Relaxed structures from a DFT study of these cases:
- HfCl4 adsorbed on a full inhibitor layer of butylphosphonic acid (bound by BuPO3H2 + H* → PC4H10O3* + H2; 5.1 per nm²) on Si(100)-(2×1), with one H on each dimer atom
- the reaction [C4H9O3P]H* + HfCl4 → [C4H9O3P]HfCl3* + HCl at a full inhibitor layer of butylphosphonic acid (bound by BuPO3H2 + H* → PC4H10O3* + H2; 5.1 per nm²) on Si(100)-(2×1), with one H on each dimer atom
- the reaction Si-H* + HfCl4 → Si-Cl* + HfHCl3 at a full inhibitor layer of butylphosphonic acid (bound by BuPO3H2 + H* → PC4H10O3* + H2; 5.1 per nm²) on Si(100)-(2×1), with one H on each dimer atom
- HfCl4 adsorbed on a full inhibitor layer of butylphosphonic acid (bound by BuPO3H2 + H* → PC4H10O3* + H2; 5.1 per nm²), less one molecule per cell, on Si(100)-(2×1), with one H on each dimer atom
- the reaction [C4H9O3P]H* + HfCl4 → [C4H9O3P]HfCl3* + HCl at a full inhibitor layer of butylphosphonic acid (bound by BuPO3H2 + H* → PC4H10O3* + H2; 5.1 per nm²), less one molecule per cell, on Si(100)-(2×1), with one H on each dimer atom
- the reaction Si-H* + HfCl4 → Si-Cl* + HfHCl3 at a full inhibitor layer of butylphosphonic acid (bound by BuPO3H2 + H* → PC4H10O3* + H2; 5.1 per nm²), less one molecule per cell, on Si(100)-(2×1), with one H on each dimer atom

They can include metastable forms and reference structures, such as a clean host or a free molecule. Learned potentials proposed many of the starting structures, and made any amorphous part.

A slab (C24Cl4H78HfO18P6Si56), relaxed in r2SCAN+rVV10 with the first 32 atoms held:
187
Lattice="10.8715 0 0 0 10.8715 0 0 0 35" pbc="T T F"
H 0.806 0.806 6.005
H 6.239 0.804 6
H 1.912 1.912 6.005
H 7.35 1.914 6
H 3.524 3.524 6.005
H 8.957 3.522 6
H 4.63 4.63 6.005
H 10.068 4.632 6
H 0.804 6.239 6
H 6.242 6.242 6.005
H 7.348 7.348 6.005
H 1.914 7.35 6
H 3.522 8.957 6
H 8.959 8.959 6.005
H 4.632 10.068 6
H 10.066 10.066 6.005
Si 0 0 6.928
Si 5.436 0 6.928
Si 2.718 2.718 6.928
Si 8.154 2.718 6.928
Si 0 5.436 6.928
Si 5.436 5.436 6.928
Si 2.718 8.154 6.928
Si 8.154 8.154 6.928
Si 4.077 1.359 8.287
Si 9.513 1.359 8.287
Si 1.359 4.077 8.287
Si 6.795 4.077 8.287
Si 4.077 6.795 8.287
Si 9.513 6.795 8.287
Si 1.359 9.513 8.287
Si 6.795 9.513 8.287
Si 5.457 2.7 9.642
Si 10.84 2.749 9.636
Si 2.692 5.457 9.645
Si 0.022 8.123 9.643
Si 5.425 8.174 9.645
Si 2.749 10.842 9.634
Si 8.136 0.013 9.651
Si 8.164 5.429 9.652
Si 1.357 1.355 10.882
Si 4.076 4.081 10.924
Si 9.512 9.487 10.934
Si 6.793 6.811 10.96
Si 6.798 1.365 11.072
Si 9.502 4.089 11.074
Si 1.346 6.782 11.085
Si 4.096 9.512 11.072
Si 0.012 0 12.205
Si 2.704 2.701 12.207
Si 5.419 5.444 12.265
Si 8.176 8.143 12.313
Si 2.735 8.141 12.446
Si 5.444 0.013 12.475
Si 8.144 2.736 12.467
Si 10.854 5.423 12.497
Si 9.608 1.314 13.666
Si 4.001 1.44 13.697
Si 1.416 3.967 13.694
Si 6.703 4.14 13.736
Si 1.348 9.598 13.669
Si 4.118 6.741 13.757
Si 9.455 6.823 13.826
Si 6.884 9.502 13.767
Si 2.245 0.495 14.938
Si 0.503 2.179 14.941
Si 4.895 3.221 14.934
Si 3.172 4.916 14.929
Si 5.939 7.701 14.913
Si 10.446 8.692 14.869
Si 8.77 10.391 14.902
Si 7.582 5.929 14.992
H 0.014 2.514 16.298
H 5.281 2.775 16.291
O 2.478 5.273 16.429
O 2.817 10.82 16.425
O 5.537 8.251 16.463
O 0.042 8.504 16.495
O 8.808 10.792 16.525
O 7.734 5.521 16.603
O 10.408 6.061 16.709
O 8.259 3.08 16.96
O 4.98 5.891 17.046
O 2.628 2.886 17.145
H 0.145 5.064 17.336
H 7.39 1.978 17.384
P 10.289 7.384 17.413
P 4.824 7.308 17.516
P 2.193 4.257 17.584
P 7.728 4.32 17.603
O 3.336 7.654 17.576
O 8.804 7.739 17.637
H 5.65 4.876 17.671
O 7.007 1.107 17.793
H 1.887 1.92 17.864
O 0.686 4.325 17.905
P 2.666 0.001 17.987
P 8.207 0.14 17.952
H 2.913 8.545 18.02
O 6.261 4.137 18.092
H 8.419 8.636 18.072
H 5.004 10.727 18.218
O 1.581 1.045 18.346
H 4.465 1.514 18.276
H 9.66 1.915 18.549
C 4.238 0.51 18.643
O 2.266 9.546 18.555
O 7.772 9.721 18.575
H 10.424 0.358 18.653
H 1.344 7.429 18.758
C 9.508 0.893 18.906
H 4.066 4.443 19.019
H 6.645 7.253 18.989
C 0.279 7.359 18.981
H 5.821 8.774 19.033
H 9.617 4.422 19.06
C 3.009 4.699 19.113
C 8.606 4.831 19.094
H 8.683 5.92 19.058
C 5.645 7.696 19.055
H 2.931 5.778 19.256
H 0.103 6.354 19.374
H 10.697 9.397 19.502
H 2.28 2.881 20.049
C 10.72 8.422 19.989
C 4.255 0.453 20.174
C 2.385 3.944 20.291
H 9.697 8.208 20.324
H 6.368 0.181 20.373
C 9.263 0.837 20.414
H 5.869 1.857 20.357
H 7.725 3.347 20.412
C 7.886 4.429 20.384
H 6.887 4.876 20.393
H 4.845 6.225 20.432
C 4.953 7.31 20.356
H 3.939 7.73 20.377
H 1.366 4.309 20.459
H 4.012 10.309 20.508
H 3.467 1.101 20.578
C 5.603 0.868 20.748
H 8.371 1.415 20.676
H 9.049 10.677 20.714
H 1.75 8.901 20.847
H 10.687 2.38 20.891
H 0.467 0.761 20.969
C 10.453 1.359 21.212
C 0.788 8.51 21.191
H 1.48 6.449 21.256
H 4.204 3.68 21.409
H 5.974 8.88 21.412
C 3.198 4.087 21.572
C 8.639 4.867 21.633
H 8.859 5.94 21.558
H 6.709 7.305 21.59
C 5.741 7.82 21.559
H 9.61 4.358 21.682
H 3.33 5.149 21.802
C 1 7.184 21.906
H 0.385 9.252 21.889
H 0.052 6.742 22.231
C 5.618 0.88 22.27
H 2.398 2.325 22.551
H 6.613 1.114 22.658
C 10.182 1.324 22.71
H 4.92 1.62 22.67
C 2.531 3.392 22.75
H 5.33 10.777 22.676
H 1.65 7.297 22.778
H 1.541 3.817 22.939
C 7.838 4.597 22.9
H 6.914 5.182 22.905
C 5.001 7.628 22.874
H 4.057 8.182 22.872
H 9.933 0.31 23.033
H 9.336 1.966 22.969
H 7.556 3.543 22.966
H 4.765 6.575 23.049
H 0.172 1.657 23.29
Cl 8.747 8.373 23.517
H 3.118 3.492 23.665
H 5.591 7.982 23.722
H 8.401 4.849 23.8
Cl 1.278 9.408 24.864
Hf 10.337 8.014 25.15
Cl 0.107 5.801 25.239
Cl 9.363 8.534 27.163

A slab (C24Cl4H78HfO18P6Si56), relaxed in r2SCAN+rVV10 with the first 32 atoms held:
187
Lattice="10.8715 0 0 0 10.8715 0 0 0 35" pbc="T T F"
H 0.806 0.806 6.005
H 6.239 0.804 6
H 1.912 1.912 6.005
H 7.35 1.914 6
H 3.524 3.524 6.005
H 8.957 3.522 6
H 4.63 4.63 6.005
H 10.068 4.632 6
H 0.804 6.239 6
H 6.242 6.242 6.005
H 7.348 7.348 6.005
H 1.914 7.35 6
H 3.522 8.957 6
H 8.959 8.959 6.005
H 4.632 10.068 6
H 10.066 10.066 6.005
Si 0 0 6.928
Si 5.436 0 6.928
Si 2.718 2.718 6.928
Si 8.154 2.718 6.928
Si 0 5.436 6.928
Si 5.436 5.436 6.928
Si 2.718 8.154 6.928
Si 8.154 8.154 6.928
Si 4.077 1.359 8.287
Si 9.513 1.359 8.287
Si 1.359 4.077 8.287
Si 6.795 4.077 8.287
Si 4.077 6.795 8.287
Si 9.513 6.795 8.287
Si 1.359 9.513 8.287
Si 6.795 9.513 8.287
Si 5.456 2.7 9.643
Si 10.84 2.75 9.636
Si 2.692 5.455 9.647
Si 0.022 8.124 9.643
Si 5.425 8.174 9.644
Si 2.749 10.843 9.634
Si 8.135 0.014 9.652
Si 8.164 5.428 9.652
Si 1.361 1.359 10.882
Si 4.075 4.077 10.928
Si 9.513 9.489 10.933
Si 6.792 6.809 10.958
Si 6.796 1.367 11.075
Si 9.502 4.09 11.074
Si 1.345 6.783 11.085
Si 4.098 9.514 11.071
Si 0.014 0.006 12.199
Si 2.706 2.698 12.219
Si 5.417 5.443 12.265
Si 8.175 8.142 12.307
Si 2.736 8.144 12.442
Si 5.441 0.017 12.479
Si 8.142 2.739 12.469
Si 10.853 5.423 12.497
Si 9.611 1.319 13.664
Si 4.001 1.438 13.719
Si 1.416 3.97 13.699
Si 6.701 4.143 13.739
Si 1.355 9.608 13.66
Si 4.114 6.74 13.754
Si 9.452 6.823 13.824
Si 6.883 9.502 13.76
Si 10.453 8.696 14.845
Si 0.502 2.184 14.944
Si 4.896 3.227 14.945
Si 3.167 4.922 14.94
Si 5.932 7.704 14.904
Si 8.775 10.386 14.884
Si 2.236 0.495 14.959
Si 7.575 5.937 14.993
H 0.026 2.526 16.303
H 5.292 2.783 16.299
O 2.467 5.296 16.432
O 5.519 8.264 16.446
O 0.066 8.507 16.469
O 2.751 10.81 16.462
O 8.822 10.787 16.506
O 7.71 5.534 16.608
O 10.401 6.067 16.681
O 8.266 3.108 16.99
O 4.956 5.914 17.074
O 2.686 2.942 17.247
H 0.133 5.065 17.32
H 7.422 1.998 17.393
P 10.279 7.396 17.373
P 4.815 7.339 17.522
O 8.789 7.769 17.543
P 2.192 4.311 17.618
P 7.714 4.345 17.62
O 3.332 7.705 17.603
H 5.632 4.889 17.694
O 7.038 1.118 17.787
P 8.234 0.146 17.934
H 1.935 1.968 17.947
O 0.672 4.332 17.894
P 2.656 0.021 18.029
H 8.414 8.652 18.014
O 6.248 4.151 18.108
H 2.911 8.581 18.075
H 4.487 1.509 18.203
H 5.004 10.712 18.206
O 1.608 1.093 18.413
H 9.796 1.855 18.444
C 4.257 0.524 18.617
O 2.257 9.58 18.637
O 7.797 9.73 18.566
H 10.428 0.252 18.712
H 1.27 7.579 18.819
C 9.552 0.881 18.874
H 6.669 7.282 18.938
H 8.725 5.96 19.016
C 0.216 7.358 18.973
C 5.68 7.745 19.029
H 5.877 8.817 18.973
H 9.588 4.424 19.09
H 4.016 4.614 19.093
C 2.953 4.853 19.148
C 8.596 4.88 19.1
H 2.852 5.936 19.231
H 0.149 6.309 19.278
H 10.671 9.294 19.83
C 4.297 0.54 20.149
H 9.402 8.112 20.093
C 10.49 8.242 20.061
H 5.875 1.987 20.245
H 2.291 3.07 20.19
H 6.417 0.329 20.34
C 9.233 0.978 20.365
C 2.318 4.154 20.353
C 7.861 4.581 20.408
H 6.891 5.087 20.404
C 5.042 7.414 20.37
H 4.041 7.86 20.427
H 3.499 1.188 20.53
H 8.376 1.64 20.52
H 7.634 3.514 20.493
H 1.273 4.469 20.451
H 4.911 6.335 20.49
H 4.077 10.408 20.532
C 5.639 1.014 20.689
H 8.925 10.867 20.74
H 10.76 2.438 20.763
H 0.386 0.793 21.063
C 10.416 1.486 21.181
H 6.128 9.009 21.317
C 0.2 7.912 21.431
H 4.109 4.141 21.545
H 8.931 6.089 21.492
H 6.879 7.439 21.483
C 5.91 7.951 21.504
H 1.251 8.219 21.462
C 8.662 5.035 21.621
H 0.192 6.826 21.579
C 3.06 4.448 21.651
H 9.61 4.484 21.662
H 3.071 5.53 21.826
C 5.672 1.103 22.208
H 9.231 8.31 22.506
C 10.288 8.589 22.545
H 10.346 9.674 22.462
H 6.653 1.428 22.565
H 4.929 1.813 22.583
H 5.458 0.135 22.669
C 10.064 1.656 22.652
H 2.395 2.66 22.676
H 9.287 2.413 22.781
C 2.43 3.74 22.841
C 7.894 4.863 22.923
H 6.991 5.476 22.924
C 5.26 7.791 22.868
H 4.319 8.349 22.89
H 1.403 4.082 22.997
Cl 2.35 10.497 23
H 9.68 0.727 23.081
H 7.581 3.826 23.065
H 5.018 6.747 23.083
H 0.056 1.962 23.245
H 10.648 8.299 23.536
H 5.896 8.165 23.673
H 2.986 3.923 23.762
H 8.495 5.152 23.788
Cl 2.127 7.009 24.614
Hf 2.265 9.29 24.96
Cl 4.177 9.758 26.151
Cl 0.452 9.995 26.189

A slab (C24Cl4H78HfO18P6Si56), relaxed in r2SCAN+rVV10 with the first 32 atoms held:
187
Lattice="10.8715 0 0 0 10.8715 0 0 0 35" pbc="T T F"
H 0.806 0.806 6.005
H 6.239 0.804 6
H 1.912 1.912 6.005
H 7.35 1.914 6
H 3.524 3.524 6.005
H 8.957 3.522 6
H 4.63 4.63 6.005
H 10.068 4.632 6
H 0.804 6.239 6
H 6.242 6.242 6.005
H 7.348 7.348 6.005
H 1.914 7.35 6
H 3.522 8.957 6
H 8.959 8.959 6.005
H 4.632 10.068 6
H 10.066 10.066 6.005
Si 0 0 6.928
Si 5.436 0 6.928
Si 2.718 2.718 6.928
Si 8.154 2.718 6.928
Si 0 5.436 6.928
Si 5.436 5.436 6.928
Si 2.718 8.154 6.928
Si 8.154 8.154 6.928
Si 4.077 1.359 8.287
Si 9.513 1.359 8.287
Si 1.359 4.077 8.287
Si 6.795 4.077 8.287
Si 4.077 6.795 8.287
Si 9.513 6.795 8.287
Si 1.359 9.513 8.287
Si 6.795 9.513 8.287
Si 5.457 2.699 9.643
Si 10.84 2.749 9.637
Si 2.693 5.456 9.646
Si 0.022 8.123 9.644
Si 5.425 8.174 9.646
Si 2.749 10.842 9.635
Si 8.137 0.012 9.652
Si 8.164 5.429 9.653
Si 1.358 1.355 10.885
Si 4.077 4.08 10.926
Si 9.513 9.488 10.937
Si 6.794 6.811 10.963
Si 6.799 1.365 11.075
Si 9.502 4.089 11.076
Si 1.347 6.782 11.087
Si 4.096 9.512 11.074
Si 0.013 0 12.21
Si 2.705 2.701 12.211
Si 5.42 5.443 12.269
Si 8.177 8.144 12.317
Si 5.445 0.014 12.48
Si 8.145 2.735 12.471
Si 10.855 5.423 12.5
Si 2.736 8.142 12.45
Si 9.609 1.315 13.672
Si 4.002 1.441 13.704
Si 1.417 3.968 13.697
Si 6.705 4.14 13.741
Si 1.35 9.599 13.676
Si 4.119 6.741 13.762
Si 9.457 6.824 13.83
Si 6.886 9.504 13.773
Si 2.248 0.495 14.947
Si 0.504 2.181 14.948
Si 4.896 3.223 14.94
Si 3.171 4.918 14.934
Si 5.942 7.7 14.915
Si 10.448 8.692 14.875
Si 8.772 10.393 14.911
Si 7.585 5.929 14.997
H 0.015 2.518 16.303
H 5.283 2.778 16.297
O 2.474 5.272 16.433
O 2.819 10.822 16.436
O 5.547 8.243 16.469
O 0.041 8.507 16.503
O 8.816 10.792 16.534
O 7.726 5.529 16.612
O 10.401 6.064 16.722
O 8.27 3.093 16.965
O 4.973 5.888 17.068
O 2.63 2.887 17.154
H 0.145 5.059 17.349
H 7.395 1.984 17.378
P 10.289 7.388 17.423
P 4.822 7.309 17.522
P 2.193 4.257 17.59
P 7.73 4.327 17.61
O 3.334 7.661 17.562
O 8.804 7.745 17.65
H 5.649 4.874 17.682
O 7.008 1.116 17.784
H 1.877 1.918 17.872
O 0.686 4.324 17.914
P 2.669 0.006 17.998
P 8.205 0.147 17.957
H 2.921 8.544 18.014
O 6.264 4.134 18.098
H 8.423 8.639 18.079
H 5.008 10.75 18.225
H 4.458 1.533 18.292
O 1.578 1.045 18.355
H 9.649 1.928 18.561
O 2.278 9.551 18.572
O 7.763 9.731 18.582
H 10.421 0.375 18.662
C 4.238 0.525 18.654
H 1.346 7.438 18.768
C 9.502 0.904 18.915
H 4.065 4.45 19.028
H 6.637 7.274 19.001
C 0.281 7.366 18.99
H 5.799 8.788 19.042
H 9.616 4.43 19.073
C 3.008 4.703 19.119
C 8.605 4.841 19.103
H 8.684 5.929 19.069
C 5.633 7.708 19.064
H 2.927 5.782 19.262
H 0.107 6.361 19.385
H 10.693 9.404 19.51
C 10.719 8.429 19.998
H 2.268 2.886 20.05
C 4.256 0.46 20.185
C 2.382 3.947 20.297
H 9.696 8.213 20.331
H 6.369 0.186 20.383
C 9.257 0.844 20.423
H 5.871 1.862 20.375
H 7.713 3.356 20.414
C 7.879 4.438 20.39
H 6.882 4.889 20.396
H 4.837 6.23 20.435
C 4.942 7.315 20.364
H 3.927 7.733 20.387
H 1.366 4.32 20.47
H 4.014 10.314 20.513
H 3.467 1.104 20.593
H 8.363 1.418 20.687
H 9.047 10.682 20.721
C 5.604 0.871 20.762
H 10.678 2.39 20.898
H 1.743 8.92 20.862
H 0.461 0.772 20.978
C 10.445 1.368 21.221
C 0.784 8.519 21.202
H 1.508 6.47 21.263
H 4.201 3.66 21.408
H 5.965 8.883 21.422
C 3.201 4.078 21.575
C 8.628 4.868 21.645
H 8.855 5.939 21.575
H 6.699 7.306 21.596
C 5.732 7.822 21.567
H 9.595 4.353 21.698
H 3.347 5.139 21.805
C 1.005 7.191 21.912
H 0.373 9.254 21.902
H 0.06 6.732 22.219
C 5.617 0.876 22.284
H 2.388 2.325 22.559
H 6.614 1.099 22.674
C 10.176 1.337 22.719
H 4.926 1.623 22.686
H 5.318 10.775 22.686
C 2.529 3.391 22.755
H 1.639 7.309 22.795
H 1.542 3.824 22.941
C 7.816 4.599 22.904
H 6.895 5.188 22.904
C 4.994 7.629 22.884
H 4.049 8.179 22.883
H 9.931 0.322 23.046
H 9.327 1.976 22.978
H 7.529 3.546 22.967
H 4.763 6.575 23.06
H 0.165 1.676 23.298
Cl 8.719 8.402 23.513
H 3.115 3.49 23.67
H 5.586 7.985 23.73
H 8.374 4.847 23.809
Cl 1.231 9.419 24.9
Cl 0.044 5.82 25.247
Hf 10.28 8.036 25.171
Cl 9.292 8.555 27.178

A slab (C24H78O18P6Si56), relaxed in r2SCAN+rVV10 with the first 32 atoms held:
182
Lattice="10.8715 0 0 0 10.8715 0 0 0 32.5" pbc="T T F"
H 0.806 0.806 6.005
H 6.239 0.804 6
H 1.912 1.912 6.005
H 7.35 1.914 6
H 3.524 3.524 6.005
H 8.957 3.522 6
H 4.63 4.63 6.005
H 10.068 4.632 6
H 0.804 6.239 6
H 6.242 6.242 6.005
H 7.348 7.348 6.005
H 1.914 7.35 6
H 3.522 8.957 6
H 8.959 8.959 6.005
H 4.632 10.068 6
H 10.066 10.066 6.005
Si 0 0 6.928
Si 5.436 0 6.928
Si 2.718 2.718 6.928
Si 8.154 2.718 6.928
Si 0 5.436 6.928
Si 5.436 5.436 6.928
Si 2.718 8.154 6.928
Si 8.154 8.154 6.928
Si 4.077 1.359 8.287
Si 9.513 1.359 8.287
Si 1.359 4.077 8.287
Si 6.795 4.077 8.287
Si 4.077 6.795 8.287
Si 9.513 6.795 8.287
Si 1.359 9.513 8.287
Si 6.795 9.513 8.287
Si 5.456 2.7 9.642
Si 10.84 2.75 9.636
Si 8.164 5.428 9.65
Si 2.693 5.455 9.647
Si 0.023 8.123 9.643
Si 5.424 8.175 9.644
Si 2.749 10.843 9.633
Si 8.136 0.013 9.652
Si 1.36 1.358 10.881
Si 4.076 4.079 10.928
Si 9.513 9.488 10.933
Si 6.792 6.809 10.956
Si 6.797 1.367 11.073
Si 9.501 4.091 11.073
Si 1.346 6.782 11.085
Si 4.095 9.515 11.07
Si 0.013 0.004 12.201
Si 2.706 2.698 12.215
Si 5.419 5.445 12.266
Si 8.177 8.139 12.306
Si 2.736 8.144 12.443
Si 5.44 0.017 12.476
Si 8.142 2.739 12.467
Si 10.853 5.424 12.497
Si 9.607 1.317 13.661
Si 4.002 1.44 13.715
Si 1.415 3.968 13.694
Si 6.703 4.144 13.739
Si 1.353 9.606 13.663
Si 4.117 6.744 13.755
Si 9.453 6.823 13.827
Si 6.881 9.499 13.753
Si 0.501 2.18 14.941
Si 4.895 3.23 14.942
Si 3.167 4.924 14.929
Si 5.94 7.703 14.907
Si 10.447 8.699 14.851
Si 8.763 10.389 14.882
Si 2.24 0.495 14.953
Si 7.58 5.931 15
H 0.015 2.515 16.298
H 5.287 2.799 16.303
O 2.468 5.296 16.42
O 5.545 8.26 16.455
O 0.043 8.525 16.479
O 2.778 10.817 16.451
O 8.787 10.776 16.506
O 7.709 5.531 16.616
O 10.394 6.085 16.674
O 8.248 3.103 17.003
O 4.96 5.913 17.079
O 2.649 2.925 17.194
H 0.122 5.077 17.299
H 7.399 1.994 17.41
P 10.28 7.404 17.388
P 4.816 7.34 17.518
P 2.176 4.295 17.588
P 7.713 4.347 17.636
O 3.331 7.709 17.556
O 8.798 7.764 17.61
H 5.635 4.9 17.715
O 7.015 1.113 17.799
P 8.211 0.14 17.939
H 1.897 1.952 17.908
O 0.657 4.332 17.865
P 2.656 0.024 18.016
H 2.914 8.578 18.038
O 6.25 4.167 18.139
H 8.411 8.655 18.066
H 4.474 1.53 18.217
H 4.994 10.734 18.259
O 1.582 1.079 18.38
H 9.757 1.863 18.438
C 4.234 0.551 18.638
O 2.271 9.576 18.614
O 7.777 9.727 18.581
H 10.415 0.267 18.694
H 1.336 7.446 18.727
C 9.531 0.883 18.866
H 8.735 5.967 19.006
C 0.276 7.341 18.951
H 6.631 7.304 18.997
H 5.813 8.828 19.012
H 9.606 4.435 19.081
H 4.003 4.531 19.069
C 2.947 4.805 19.12
C 8.613 4.888 19.103
C 5.633 7.751 19.053
H 2.883 5.891 19.206
H 0.128 6.312 19.293
H 0.046 9.336 19.741
H 2.197 3.049 20.15
C 10.726 8.307 20.051
C 4.236 0.588 20.17
H 9.649 8.22 20.24
H 5.863 1.98 20.285
C 2.282 4.127 20.322
H 6.343 0.303 20.41
C 9.22 0.967 20.359
H 1.256 4.495 20.427
C 7.902 4.605 20.429
H 6.916 5.081 20.42
C 4.937 7.393 20.359
H 3.913 7.787 20.353
H 3.455 1.274 20.521
H 8.301 1.541 20.517
H 4.856 6.309 20.472
H 7.714 3.534 20.551
H 3.97 10.471 20.564
C 5.582 1.02 20.734
H 9.018 10.834 20.748
H 10.56 2.601 20.751
H 0.397 1.028 21.01
H 1.701 8.136 21.12
C 10.349 1.605 21.157
C 0.632 8.013 21.33
H 5.837 9.047 21.392
H 4.079 4.025 21.499
H 8.952 6.178 21.451
C 3.045 4.375 21.616
C 8.699 5.124 21.621
H 0.489 6.959 21.603
H 6.698 7.538 21.583
C 5.692 7.973 21.551
H 9.655 4.589 21.684
H 3.103 5.453 21.798
C 5.576 1.125 22.252
H 0.425 9.957 22.253
C 0.228 8.909 22.489
H 6.562 1.393 22.637
C 10.001 1.701 22.636
H 4.865 1.883 22.593
H 2.323 2.61 22.647
H 5.287 0.176 22.712
H 10.032 8.813 22.705
H 9.12 2.33 22.785
C 2.393 3.689 22.808
C 7.933 4.987 22.929
H 7.024 5.593 22.91
C 4.973 7.736 22.871
H 3.981 8.198 22.86
H 9.771 0.716 23.048
H 1.378 4.065 22.962
H 7.629 3.952 23.102
H 4.835 6.669 23.063
H 10.815 2.127 23.223
H 0.777 8.663 23.4
H 2.955 3.856 23.728
H 5.527 8.157 23.712
H 8.531 5.308 23.784

A slab (C24H78O18P6Si56), relaxed in r2SCAN+rVV10 with the first 32 atoms held:
182
Lattice="10.8715 0 0 0 10.8715 0 0 0 32.5" pbc="T T F"
H 0.806 0.806 6.005
H 6.239 0.804 6
H 1.912 1.912 6.005
H 7.35 1.914 6
H 3.524 3.524 6.005
H 8.957 3.522 6
H 4.63 4.63 6.005
H 10.068 4.632 6
H 0.804 6.239 6
H 6.242 6.242 6.005
H 7.348 7.348 6.005
H 1.914 7.35 6
H 3.522 8.957 6
H 8.959 8.959 6.005
H 4.632 10.068 6
H 10.066 10.066 6.005
Si 0 0 6.928
Si 5.436 0 6.928
Si 2.718 2.718 6.928
Si 8.154 2.718 6.928
Si 0 5.436 6.928
Si 5.436 5.436 6.928
Si 2.718 8.154 6.928
Si 8.154 8.154 6.928
Si 4.077 1.359 8.287
Si 9.513 1.359 8.287
Si 1.359 4.077 8.287
Si 6.795 4.077 8.287
Si 4.077 6.795 8.287
Si 9.513 6.795 8.287
Si 1.359 9.513 8.287
Si 6.795 9.513 8.287
Si 5.457 2.7 9.642
Si 10.84 2.749 9.637
Si 2.692 5.457 9.645
Si 0.022 8.124 9.643
Si 5.425 8.174 9.646
Si 2.749 10.842 9.634
Si 8.136 0.013 9.651
Si 8.164 5.429 9.652
Si 1.358 1.355 10.882
Si 4.077 4.081 10.923
Si 9.513 9.489 10.933
Si 6.795 6.81 10.96
Si 6.799 1.367 11.072
Si 9.502 4.091 11.075
Si 1.346 6.783 11.085
Si 4.095 9.513 11.072
Si 0.012 0.001 12.206
Si 2.704 2.702 12.207
Si 5.419 5.444 12.265
Si 8.178 8.144 12.312
Si 2.733 8.144 12.447
Si 5.443 0.016 12.473
Si 8.143 2.738 12.469
Si 10.854 5.426 12.498
Si 9.609 1.317 13.666
Si 4.002 1.443 13.698
Si 1.417 3.97 13.693
Si 6.704 4.143 13.739
Si 1.347 9.6 13.673
Si 4.117 6.742 13.755
Si 9.458 6.828 13.831
Si 6.883 9.505 13.76
Si 2.244 0.5 14.938
Si 0.504 2.183 14.942
Si 4.895 3.224 14.936
Si 3.172 4.919 14.928
Si 5.939 7.704 14.906
Si 10.444 8.698 14.877
Si 8.767 10.393 14.895
Si 7.581 5.937 14.99
H 0.021 2.518 16.299
H 5.279 2.775 16.291
O 2.472 5.284 16.424
O 2.809 10.827 16.428
O 5.541 8.253 16.457
O 0.029 8.525 16.511
O 8.793 10.794 16.516
O 7.731 5.542 16.605
O 10.403 6.083 16.732
O 8.26 3.098 16.933
O 4.975 5.895 17.047
O 2.643 2.904 17.167
H 0.143 5.079 17.348
H 7.387 1.996 17.362
P 10.285 7.405 17.435
P 4.826 7.314 17.513
P 2.194 4.276 17.588
P 7.729 4.33 17.592
O 3.339 7.665 17.572
H 5.649 4.879 17.666
O 8.799 7.755 17.666
O 7.002 1.131 17.777
P 8.197 0.16 17.942
H 1.894 1.933 17.881
O 0.685 4.332 17.904
P 2.667 0.009 17.99
H 2.919 8.551 18.021
O 6.263 4.14 18.082
H 8.415 8.654 18.088
H 5.006 10.729 18.216
H 4.472 1.519 18.264
O 1.587 1.058 18.357
H 9.663 1.932 18.518
H 10.419 0.371 18.628
C 4.243 0.517 18.637
O 2.27 9.556 18.564
O 7.757 9.749 18.579
H 1.34 7.444 18.79
C 9.507 0.913 18.882
H 4.06 4.505 19.028
H 8.695 5.918 19.047
H 6.654 7.265 18.974
C 0.274 7.382 19.007
C 5.653 7.704 19.048
H 5.825 8.783 19.023
H 9.618 4.414 19.054
C 2.999 4.744 19.115
C 8.609 4.83 19.085
H 2.903 5.822 19.252
H 0.087 6.38 19.403
H 10.732 9.428 19.516
C 10.719 8.455 20.007
H 2.303 2.921 20.065
C 4.257 0.472 20.168
H 5.851 1.898 20.341
C 2.382 3.989 20.296
H 9.684 8.269 20.319
H 6.372 0.229 20.379
C 9.266 0.866 20.39
H 7.72 3.359 20.414
C 7.885 4.44 20.375
H 6.888 4.891 20.38
H 4.884 6.232 20.442
C 4.975 7.318 20.356
H 3.955 7.723 20.379
H 1.354 4.333 20.45
H 4.026 10.327 20.509
H 3.46 1.112 20.565
H 8.37 1.438 20.649
C 5.597 0.91 20.743
H 9.059 10.706 20.695
H 0.472 0.813 20.938
H 10.673 2.424 20.862
H 1.759 8.82 20.891
C 10.452 1.4 21.185
C 0.762 8.527 21.231
H 4.196 3.781 21.433
H 1.23 6.41 21.434
H 5.958 8.921 21.395
H 8.859 5.962 21.528
C 5.762 7.854 21.549
C 3.179 4.165 21.582
C 8.642 4.891 21.617
H 6.746 7.37 21.572
H 9.615 4.388 21.666
H 3.283 5.233 21.8
H 0.406 9.335 21.878
C 0.842 7.236 22.035
C 5.602 0.94 22.265
H 10.732 6.937 22.41
H 4.891 1.676 22.65
H 2.404 2.397 22.568
H 6.59 1.193 22.656
C 10.186 1.362 22.683
H 5.322 10.839 22.68
C 2.517 3.467 22.761
H 9.321 1.979 22.941
H 1.519 3.876 22.939
C 7.85 4.632 22.891
H 6.909 5.188 22.881
H 1.505 7.348 22.895
C 5.039 7.645 22.871
H 4.076 8.162 22.87
H 9.969 0.343 23.014
H 7.6 3.573 22.989
H 4.843 6.585 23.053
H 0.165 1.727 23.259
H 3.096 3.584 23.679
H 5.622 8.024 23.712
H 8.405 4.929 23.783
